Relaxed surfaces of MgTa2Ru3 (P-3m1)

Miller indices refer to the conventional cell with roughly a = 4.4 Å, c = 5.4 Å. A slab's termination, or an adsorbate's site, needn't be the most stable one. Unless it was free, the lattice is the bulk crystal's, which may come from another functional.

A (11-20) slab (5 Mg, 15 Ru and 10 Ta atoms), relaxed in r2SCAN:
30
Lattice="5.4309 0 0 0 7.6417 0 0 0 23.7238" pbc="T T F"
Mg 0 0 7.083
Ta 3.667 2.546 7.515
Ta 1.764 5.096 7.515
Ru 2.715 0 7.593
Ru 1.06 2.604 7.554
Ru 4.371 5.038 7.554
Ta 1.714 1.254 9.609
Ta 3.717 6.387 9.609
Ru 4.488 1.281 9.658
Mg 0 3.821 9.68
Ru 2.715 3.821 9.673
Ru 0.942 6.36 9.658
Mg 0 0 11.862
Ru 2.715 0 11.862
Ta 3.671 2.524 11.862
Ru 0.969 2.553 11.862
Ta 1.76 5.118 11.862
Ru 4.462 5.088 11.862
Mg 0 3.821 14.044
Ta 1.714 1.254 14.115
Ru 4.488 1.281 14.066
Ru 2.715 3.821 14.051
Ru 0.942 6.36 14.066
Ta 3.717 6.387 14.115
Ru 2.715 0 16.131
Ta 3.667 2.546 16.209
Ru 1.06 2.604 16.169
Ru 4.371 5.038 16.169
Ta 1.764 5.096 16.209
Mg 0 0 16.641

A (10-12) slab (5 Mg, 15 Ru and 10 Ta atoms), relaxed in r2SCAN:
30
Lattice="4.4119 0 0 0 9.375 0 0 0 23.8601" pbc="T T F"
Mg 2.206 6.298 7.156
Ta 2.206 0.052 7.514
Ru 0 4.658 7.605
Ru 0 1.583 7.652
Ta 2.206 3.174 7.662
Ru 0 7.963 7.662
Ta 0 6.228 9.572
Ru 2.206 1.557 9.693
Ru 2.206 7.822 9.701
Ta 0 0.054 9.756
Mg 0 3.154 9.771
Ru 2.206 4.744 9.767
Mg 2.206 0.032 11.93
Ta 2.206 3.122 11.92
Ru 0 4.719 11.93
Ta 2.206 6.317 11.94
Ru 0 7.798 11.868
Ru 0 1.641 11.992
Ta 0 0.01 14.104
Ru 2.206 4.695 14.094
Mg 0 6.285 14.089
Ru 2.206 1.616 14.159
Ru 2.206 7.881 14.167
Ta 0 3.21 14.288
Ru 0 1.476 16.198
Ta 2.206 6.265 16.198
Ru 0 7.856 16.208
Ta 2.206 0.011 16.347
Ru 0 4.78 16.255
Mg 2.206 3.14 16.704

A (10-10) slab (4 Mg, 12 Ru and 8 Ta atoms), relaxed in r2SCAN with the first 8 atoms held:
24
Lattice="4.4119 0 0 0 5.4309 0 0 0 28.9097" pbc="T T F"
Ta 0 1.745 12.544
Ru 0 4.475 12.544
Ru 2.206 0.956 13.818
Ta 2.206 3.686 13.818
Mg 0 0 15.092
Ru 0 2.715 15.092
Ta 2.206 1.745 16.365
Ru 2.206 4.475 16.365
Mg 0 0.003 7.313
Ru 0 2.686 7.693
Ta 2.206 1.767 8.701
Ru 2.206 4.538 8.795
Ta 0 3.695 9.946
Ru 0 0.929 10.034
Ru 2.206 2.705 11.286
Mg 2.206 5.427 11.273
Ru 0 0.974 17.643
Ta 0 3.686 17.656
Mg 2.206 0.002 18.917
Ru 2.206 2.731 18.908
Ru 0 4.369 20.226
Ta 0 1.707 20.255
Ru 2.206 1.058 21.321
Ta 2.206 3.555 21.361

A (0001) slab (3 Mg, 9 Ru and 6 Ta atoms), relaxed in r2SCAN with the first 8 atoms held:
18
Lattice="4.4119 0 0 -2.206 3.8208 0 0 0 30.2372" pbc="T T F"
Ru 0 2.547 11.925
Mg 0 0 12.881
Ru 2.206 1.274 13.837
Ta 0 2.547 14.626
Ru 0 0 15.596
Ta 2.206 1.274 16.567
Ru 0 2.547 17.356
Mg 0 0 18.312
Mg 0 0 7.345
Ru 2.206 1.274 8.579
Ta 0 2.547 9.111
Ru 0 0 10.197
Ta 2.206 1.274 11.085
Ru 2.206 1.274 19.282
Ta 0 2.547 20.094
Ru 0 0 21.051
Ta 2.206 1.274 21.936
Ru 0 2.547 22.568

A (21-32) slab (9 Mg, 27 Ru and 18 Ta atoms), relaxed in r2SCAN:
54
Lattice="6.9971 0 0 -1.4334 10.2616 0 0 0 25.1616" pbc="T T F"
Mg 4.156 6.267 7.336
Ta -0.006 2.891 7.626
Ru -0.671 8.035 7.578
Ru 4.944 1.014 7.69
Ru 1.795 4.688 7.661
Ta 1.415 9.742 7.7
Mg 2.811 2.37 8.534
Ta 4.268 9.069 8.645
Ta -0.091 5.82 8.729
Ru 0.701 0.616 8.765
Ru 5.031 3.97 8.77
Ru 2.095 7.551 8.804
Ta 2.801 5.102 9.937
Ru 3.474 0.03 10.043
Ru 0.688 3.39 10.028
Ta 5.494 1.73 10.053
Ru 4.791 6.866 10.066
Mg -0.065 8.559 10.068
Ta 1.414 1.145 11.269
Ru 3.402 2.888 11.327
Mg 5.566 4.561 11.301
Ru 0.71 6.237 11.283
Ta 2.705 8.01 11.312
Ru 4.823 9.704 11.286
Ta 5.585 7.379 12.535
Mg 4.173 0.583 12.581
Ru 6.318 2.274 12.565
Ta 1.327 4.048 12.626
Ru 3.456 5.714 12.581
Ru 0.594 9.153 12.596
Ta 4.207 3.417 13.85
Ru 3.51 8.539 13.834
Ta 6.931 0.021 13.893
Ru 2.089 1.723 13.876
Ru 6.202 5.19 13.878
Mg 1.346 6.866 13.86
Ru 4.871 1.136 15.118
Mg -0.02 2.868 15.093
Ru 2.121 4.562 15.096
Ru -0.773 8.038 15.134
Ta 1.418 9.697 15.109
Ta 4.111 6.326 15.224
Ru 0.647 0.55 16.397
Ru 4.817 3.876 16.358
Ta 0.006 5.608 16.433
Ru 1.881 7.457 16.391
Ta 2.644 2.358 16.516
Mg 4.101 9.057 16.627
Ru 3.401 0.152 17.472
Ta 5.497 1.686 17.461
Ru 5.117 6.739 17.501
Ta -0.079 8.536 17.536
Ru 0.586 3.393 17.584
Mg 2.756 5.161 17.825

A (11-21) slab (12 Mg, 36 Ru and 24 Ta atoms), relaxed in r2SCAN:
72
Lattice="6.9971 0 0 1.3484 12.8036 0 0 0 27.1628" pbc="T T F"
Mg 0.012 0.058 7.383
Ru 2.369 1.555 7.968
Ru 6.588 7.919 7.96
Ta 4.192 3.338 8.241
Ta 1.383 9.71 8.217
Ru 3.303 11.411 8.572
Ru 6.154 4.998 8.65
Ta 4.205 0.258 8.871
Ta 1.44 6.645 8.872
Ru 6.141 1.961 9.171
Ru 3.307 8.387 9.212
Mg 1.353 3.626 9.304
Mg 5.528 10.032 9.279
Ru 7.653 11.673 9.845
Ru 3.492 5.284 9.852
Ta 1.339 0.623 10.095
Ta 5.503 7.032 10.091
Ru 3.488 2.308 10.524
Ru 7.649 8.677 10.527
Ta 5.679 3.946 10.875
Ta 2.847 10.328 10.86
Ru 0.684 5.661 11.191
Ru 4.841 12.056 11.182
Mg 5.608 0.915 11.547
Mg 2.788 7.318 11.561
Ru 0.762 2.561 11.903
Ru 4.937 8.965 11.899
Ta 2.752 4.291 12.182
Ta 6.925 10.691 12.178
Ru 2.072 12.338 12.549
Ru 4.902 5.936 12.554
Ta 2.855 1.163 12.931
Ta 7.023 7.565 12.923
Ru 4.853 2.912 13.233
Ru 2.028 9.314 13.225
Mg 6.999 4.56 13.587
Mg 4.171 10.964 13.576
Ru 2.145 6.209 13.938
Ru 6.317 12.612 13.929
Ta 6.967 1.557 14.232
Ta 4.147 7.959 14.24
Ru 2.101 3.186 14.614
Ru 6.268 9.587 14.609
Ta 4.245 4.833 14.985
Ta 1.421 11.232 14.981
Ru 2.062 0.158 15.26
Ru 6.233 6.559 15.263
Mg 4.214 1.805 15.615
Mg 1.385 8.206 15.602
Ru 6.329 3.468 15.98
Ru 3.489 9.863 15.972
Ta 1.326 5.196 16.303
Ta 5.491 11.578 16.288
Ru 6.334 0.412 16.639
Ru 3.521 6.846 16.635
Ta 1.486 2.097 17.068
Ta 5.667 8.492 17.072
Ru 3.517 3.851 17.318
Ru 7.678 10.239 17.31
Mg 5.642 5.492 17.884
Mg 2.82 11.898 17.859
Ru 3.68 0.759 17.991
Ru 0.865 7.137 17.951
Ta 5.617 2.462 18.292
Ta 2.733 8.878 18.291
Ru 5.016 10.526 18.513
Ru 0.87 4.113 18.59
Ta 2.789 5.813 18.946
Ta 6.978 12.186 18.922
Ru 0.455 1.165 19.194
Ru 4.582 7.604 19.203
Mg 2.812 2.662 19.779

A (21-30) slab (16 Mg, 48 Ru and 32 Ta atoms), relaxed in r2SCAN:
96
Lattice="5.4309 0 0 0 23.3457 0 0 0 26.4531" pbc="T T F"
Mg 5.393 0.034 7.33
Ru 2.638 23.244 7.697
Ta 1.783 20.852 8.031
Ta 1.838 9.132 8.07
Ru 4.321 9.085 8.09
Ru 4.417 20.767 8.077
Mg 0.022 4.093 8.51
Ta 3.689 6.66 8.491
Ru 1.067 6.754 8.514
Mg 0.018 15.781 8.516
Ta 3.682 18.349 8.498
Ru 1.064 18.398 8.529
Ru 2.733 4.192 9.023
Ru 2.73 15.855 9.037
Ta 1.765 1.668 9.315
Ru 4.496 1.658 9.422
Ta 1.782 13.376 9.419
Ru 4.432 13.34 9.464
Ru 1.024 10.855 9.829
Ta 3.706 10.895 9.786
Ta 3.719 22.529 9.84
Ru 0.935 22.49 9.896
Ru 2.702 8.349 10.368
Mg 5.422 8.359 10.374
Mg 0.005 20.003 10.392
Ru 2.723 20.004 10.382
Ta 1.724 5.802 10.788
Ru 4.491 5.853 10.821
Ta 1.727 17.48 10.794
Ru 4.496 17.512 10.839
Ta 3.7 3.341 11.22
Ta 3.731 15.018 11.249
Ru 0.923 3.342 11.288
Ru 0.952 14.999 11.299
Ru 2.703 0.845 11.76
Mg 5.425 0.842 11.779
Ru 2.712 12.515 11.774
Mg 5.428 12.497 11.784
Ta 1.742 10.026 12.249
Ru 4.447 10.015 12.259
Ta 1.749 21.685 12.269
Ru 4.47 21.672 12.291
Ru 0.96 7.521 12.75
Ta 3.665 7.489 12.772
Ru 0.978 19.177 12.768
Ta 3.677 19.153 12.788
Ru 2.707 5.011 13.217
Mg 5.423 5.002 13.215
Mg 0.008 16.676 13.239
Ru 2.724 16.667 13.237
Ta 1.753 2.525 13.665
Ru 4.453 2.501 13.685
Ta 1.766 14.189 13.681
Ru 4.471 14.157 13.704
Ru 0.961 0.006 14.162
Ru 0.984 11.663 14.194
Ta 3.689 11.653 14.204
Ta 3.682 23.339 14.184
Mg 0.003 9.181 14.669
Ru 2.719 9.163 14.679
Mg 0.006 20.836 14.675
Ru 2.728 20.833 14.693
Ta 1.7 6.66 15.204
Ru 4.479 6.679 15.154
Ta 1.731 18.337 15.233
Ru 4.508 18.336 15.165
Ru 0.934 4.166 15.614
Ru 0.94 15.825 15.632
Ta 3.704 4.198 15.659
Ta 3.707 15.877 15.665
Ru 2.708 1.674 16.071
Mg 5.426 1.675 16.061
Mg 0.009 13.319 16.079
Ru 2.729 13.329 16.085
Ru 4.406 10.823 16.624
Ta 1.712 22.495 16.613
Ru 4.496 22.534 16.557
Ta 1.725 10.783 16.667
Ru 0.999 8.338 16.989
Ta 3.649 8.302 17.034
Ru 0.935 20.02 17.032
Ta 3.666 20.011 17.138
Ru 2.701 5.823 17.416
Ru 2.698 17.486 17.431
Ru 4.367 3.281 17.924
Mg 5.412 5.897 17.937
Ru 4.364 14.924 17.939
Mg 5.409 17.586 17.943
Ta 1.749 3.329 17.955
Ta 1.742 15.018 17.962
Ta 3.648 0.826 18.422
Ru 1.014 0.911 18.376
Ta 3.593 12.546 18.383
Ru 1.11 12.593 18.363
Ru 2.793 21.779 18.756
Mg 0.038 21.644 19.123

A (21-33) slab (10 Mg, 30 Ru and 20 Ta atoms), relaxed in r2SCAN with the first 22 atoms held:
60
Lattice="6.9971 0 0 -1.3909 11.5897 0 0 0 25.9697" pbc="T T F"
Ru 4.957 3.114 11.056
Ta 5.57 5.707 11.172
Ru -0.674 8.317 11.401
Ta 0.079 10.926 11.63
Ru 2.083 1.929 11.746
Mg 2.824 4.538 11.966
Ru 3.566 7.146 12.185
Ta 4.179 9.739 12.301
Ru 6.323 0.759 12.53
Ta 0.079 3.369 12.759
Ru 0.692 5.961 12.875
Mg 1.433 8.57 13.095
Ru 2.175 11.178 13.314
Ta 4.179 2.181 13.43
Ru 4.932 4.791 13.659
Ta 5.685 7.4 13.888
Ru -0.699 9.993 14.004
Mg 1.433 1.012 14.224
Ru 2.175 3.62 14.443
Ta 2.788 6.213 14.559
Ru 3.541 8.823 14.788
Ta 4.294 11.432 15.017
Mg 0.048 0.029 7.373
Ru 0.892 2.675 7.886
Ta 1.436 5.116 7.992
Ru 1.973 7.971 8.179
Mg 5.523 4.061 8.293
Ru 4.918 1.294 8.442
Ta 2.796 10.404 8.361
Ru -0.492 6.572 8.937
Ta -0.007 9.218 8.955
Ru 2.139 0.117 9.189
Ta 2.897 2.771 9.339
Ru 3.406 5.382 9.517
Mg 4.267 7.999 9.521
Ru 4.943 10.647 9.925
Ta -0.077 1.689 9.985
Ru 0.693 4.251 10.3
Ta 1.498 6.886 10.493
Ru 2.122 9.476 10.658
Mg 4.228 0.508 10.866
Ru 6.264 2.433 15.121
Mg 0.028 5.039 15.31
Ru 0.742 7.659 15.532
Ta 1.378 10.247 15.706
Ru 3.56 1.31 15.898
Ta 4.319 3.883 16.194
Ru 4.927 6.487 16.249
Ru 0.851 0.166 16.668
Mg 5.59 9.146 16.67
Ta 1.339 2.786 16.839
Ru 2.108 5.433 16.957
Ta 2.882 7.887 17.266
Ru 3.347 10.567 17.259
Ru 6.356 4.211 17.71
Ta 0.06 6.739 17.788
Mg 5.724 1.469 17.875
Ru 0.896 9.133 18.009
Ta 2.819 0.459 18.187
Ru 3.339 2.902 18.295

A (11-21) slab (6 Mg, 18 Ru and 12 Ta atoms), relaxed in r2SCAN with the first 14 atoms held:
36
Lattice="6.9971 0 0 2.8244 6.4018 0 0 0 26.8032" pbc="T T F"
Ru 2.083 2.878 11.178
Mg 8.431 5.495 11.538
Ru 4.957 1.711 11.897
Ta 4.179 4.244 12.194
Ru 0.717 0.467 12.559
Ta 7.076 3.092 12.925
Ru 6.298 5.625 13.222
Mg 2.824 1.841 13.581
Ru 2.175 4.458 13.941
Ta 5.57 0.59 14.238
Ru 4.932 3.215 14.603
Ta 4.294 5.84 14.968
Ru 7.689 1.971 15.266
Mg 7.04 4.589 15.625
Mg 6.936 0.017 7.383
Ru 6.531 2.787 7.96
Ta 5.651 5.187 8.221
Ru 2.061 1.223 8.574
Ta 8.458 3.938 8.866
Ru 7.681 6.4 9.173
Mg 4.215 2.694 9.29
Ru 3.571 5.312 9.849
Ta 6.951 1.473 10.091
Ru 6.297 4.103 10.532
Ta 2.853 0.37 10.863
Ru 3.566 0.783 15.974
Ta 2.786 3.309 16.299
Ru 9.165 5.982 16.642
Ta 5.682 2.225 17.071
Ru 4.895 4.778 17.31
Mg 1.426 0.989 17.862
Ru 7.822 3.683 17.964
Ta 6.984 6.094 18.287
Ru 3.571 2.468 18.534
Ta 2.841 4.918 18.929
Ru 6.067 0.88 19.188

A (11-23) slab (16 Mg, 48 Ru and 32 Ta atoms), relaxed in r2SCAN:
96
Lattice="9.375 0 0 3.1461 13.9564 0 0 0 26.0953" pbc="T T F"
Ru 1.35 0.87 7.625
Ru 5.966 5.431 7.761
Ru 2.809 12.309 7.768
Mg 3.163 5.6 7.936
Mg 9.421 12.582 7.945
Ta 8.381 0.93 8.171
Ta 1.041 3.235 8.319
Ta 5.247 7.871 8.273
Ta 7.22 10.384 8.377
Ru 7.957 3.41 8.928
Ru 10.009 5.731 8.921
Ru 4.829 10.38 8.887
Ru 6.863 12.743 8.899
Ru 5.899 1.199 9.002
Ru 2.802 8.156 8.987
Mg 9.441 8.373 9.287
Mg 3.245 1.447 9.386
Ta 11.461 10.675 9.444
Ta 5.238 3.739 9.482
Ta 7.457 6.044 9.567
Ta 4.305 13.025 9.559
Ru 6.805 8.602 10.213
Ru 0.567 1.619 10.272
Ru 2.71 3.969 10.294
Ru 4.739 6.257 10.257
Ru 8.937 10.94 10.275
Ru 10.996 13.234 10.255
Ta 2.081 6.493 10.836
Ta 8.36 13.488 10.849
Ta 7.354 1.886 10.982
Mg 9.424 4.203 10.998
Ta 4.215 8.879 11.006
Mg 6.283 11.193 11.009
Ru 6.758 4.421 11.591
Ru 10.953 9.082 11.643
Ru 3.629 11.387 11.599
Ru 4.703 2.109 11.65
Ru 8.937 6.801 11.696
Ru 5.823 13.772 11.702
Ta 2.088 2.322 12.315
Mg 6.296 6.993 12.344
Ta 8.351 9.299 12.313
Mg 0.028 0.008 12.357
Ta 4.244 4.674 12.398
Ta 10.498 11.654 12.389
Ru 6.767 0.225 12.994
Ru 3.655 7.205 12.993
Ru 7.869 11.873 13.042
Ru 8.932 2.598 13.102
Ru 1.601 4.906 13.053
Ru 5.815 9.574 13.102
Mg 6.296 2.814 13.738
Ta 8.347 5.125 13.706
Ta 5.226 12.105 13.698
Ta 4.236 0.5 13.78
Ta 10.494 7.48 13.783
Mg 3.174 9.786 13.751
Ru 1.621 0.714 14.445
Ru 3.647 3.007 14.393
Ru 9.908 9.978 14.399
Ru 5.841 5.392 14.496
Ru 7.892 7.697 14.452
Ru 12.087 12.358 14.504
Ta 8.345 0.936 15.114
Mg 3.187 5.586 15.086
Ta 5.255 7.9 15.089
Mg 9.421 12.576 15.097
Ta 1.11 3.291 15.246
Ta 7.389 10.286 15.26
Ru 5.757 1.204 15.823
Ru 7.849 3.545 15.841
Ru 9.908 5.839 15.82
Ru 4.731 10.522 15.839
Ru 6.76 12.81 15.801
Ru 2.665 8.177 15.882
Ta 5.165 3.754 16.536
Ta 11.388 10.735 16.528
Ta 4.232 13.04 16.613
Mg 3.079 1.375 16.71
Ta 7.385 6.104 16.651
Mg 9.404 8.405 16.808
Ru 0.425 1.623 17.093
Ru 6.669 8.623 17.109
Ru 2.607 4.036 17.196
Ru 4.641 6.399 17.208
Ru 8.836 11.048 17.174
Ru 10.888 13.369 17.167
Ta 2.25 6.394 17.718
Ta 4.223 8.908 17.822
Ta 8.429 13.544 17.777
Ta 7.318 1.893 17.924
Mg 9.424 4.197 18.15
Mg 6.307 11.179 18.16
Ru 6.661 4.47 18.327
Ru 3.504 11.348 18.334
Ru 4.974 1.952 18.471

A (01-11) slab (10 Mg, 30 Ru and 20 Ta atoms), relaxed in r2SCAN:
60
Lattice="6.9971 0 0 2.7819 8.3739 0 0 0 30.5248" pbc="T T F"
Ru 4.664 0.877 7.695
Ru 6.026 4.88 7.699
Ru 5.036 7.625 7.7
Mg 6.97 0.04 8.817
Ta 5.591 2.796 8.947
Mg 8.37 4.166 8.872
Ta 7.03 6.959 8.956
Ta 2.755 1.369 9.088
Ta 4.171 5.632 9.07
Ru 3.527 3.481 10.528
Ru 4.9 0.686 10.588
Ru 7.622 2.119 10.604
Ru 6.296 4.893 10.592
Ru 9.04 6.291 10.594
Ru 4.903 7.666 10.559
Mg 2.785 1.409 12.146
Ta 1.429 4.173 12.081
Mg 4.172 5.579 12.145
Ta 2.822 8.361 12.086
Ta 5.531 2.81 12.17
Ta 6.934 6.996 12.162
Ru 4.916 0.692 13.671
Ru 7.666 2.1 13.707
Ru 3.42 3.513 13.735
Ru 6.308 4.877 13.669
Ru 9.062 6.29 13.703
Ru 4.818 7.697 13.723
Ta 2.819 1.387 15.231
Ta 4.211 5.576 15.231
Ta 6.918 0.028 15.293
Mg 5.562 2.801 15.265
Ta 8.307 4.212 15.294
Mg 6.956 6.987 15.26
Ru 0.703 2.091 16.802
Ru 3.456 3.498 16.822
Ru 2.102 6.275 16.79
Ru 4.852 7.688 16.817
Ru 4.82 0.722 16.854
Ru 6.21 4.911 16.855
Mg 6.952 0.006 18.379
Ta 2.699 1.427 18.439
Ta 5.584 2.792 18.363
Mg 8.347 4.209 18.38
Ta 4.092 5.615 18.443
Ta 6.987 6.978 18.354
Ru 4.837 0.728 19.937
Ru 3.478 3.497 19.93
Ru 6.222 4.895 19.933
Ru 4.896 7.669 19.92
Ru 7.615 2.123 19.966
Ru 8.992 6.307 19.997
Ta 6.982 0.046 21.437
Ta 8.348 4.156 21.455
Ta 5.489 2.829 21.569
Ta 6.928 6.992 21.578
Mg 2.766 1.374 21.708
Mg 4.149 5.622 21.653
Ru 5.072 0.537 22.83
Ru 7.483 2.163 22.824
Ru 6.492 4.908 22.826

A (31-40) slab (10 Mg, 30 Ru and 20 Ta atoms), relaxed in r2SCAN:
60
Lattice="5.4309 0 0 0 15.9074 0 0 0 25.1439" pbc="T T F"
Ta 1.839 13.432 7.596
Ru 4.321 13.387 7.614
Mg 5.413 4.346 7.657
Ru 2.664 4.219 8.041
Ta 3.692 11.005 8.238
Ru 1.067 11.1 8.252
Mg 0.03 8.46 8.513
Ru 4.476 1.822 8.614
Ta 1.793 1.884 8.573
Ru 2.745 8.597 8.996
Ta 3.705 15.348 9.144
Ru 1.023 15.297 9.192
Ta 1.776 6.128 9.529
Ru 4.507 6.123 9.629
Ru 2.702 12.856 9.95
Mg 5.42 12.868 9.955
Ta 3.731 3.698 10.244
Ru 0.944 3.664 10.297
Ta 1.724 10.355 10.602
Ru 4.493 10.408 10.631
Ru 2.714 1.228 10.981
Mg 5.429 1.214 10.997
Ta 3.702 7.947 11.295
Ru 0.935 7.959 11.328
Ta 1.744 14.697 11.673
Ru 4.446 14.691 11.683
Mg 0.003 5.518 12.041
Ru 2.713 5.514 12.032
Ru 0.96 12.248 12.388
Ta 3.671 12.215 12.421
Ta 1.76 3.081 12.722
Ru 4.471 3.048 12.756
Ru 2.718 9.782 13.112
Mg 5.428 9.778 13.103
Ru 0.985 0.604 13.461
Ta 3.687 0.599 13.471
Ta 1.729 7.348 13.849
Ru 4.496 7.337 13.815
Mg 0.002 14.081 14.147
Ru 2.717 14.067 14.163
Ru 0.938 4.888 14.512
Ta 3.707 4.941 14.542
Ru 4.487 11.632 14.846
Ta 1.7 11.598 14.9
Mg 0.011 2.427 15.189
Ru 2.729 2.439 15.194
Ru 0.924 9.172 15.515
Ta 3.655 9.168 15.615
Ru 4.408 -0.001 15.952
Ta 1.726 15.855 16
Ru 2.686 6.698 16.148
Ru 0.955 13.473 16.53
Mg 5.401 6.836 16.631
Ta 3.638 13.412 16.571
Ru 4.364 4.196 16.892
Ta 1.739 4.29 16.906
Ru 2.767 11.077 17.103
Ru 1.11 1.909 17.53
Ta 3.592 1.863 17.548
Mg 0.018 10.949 17.487
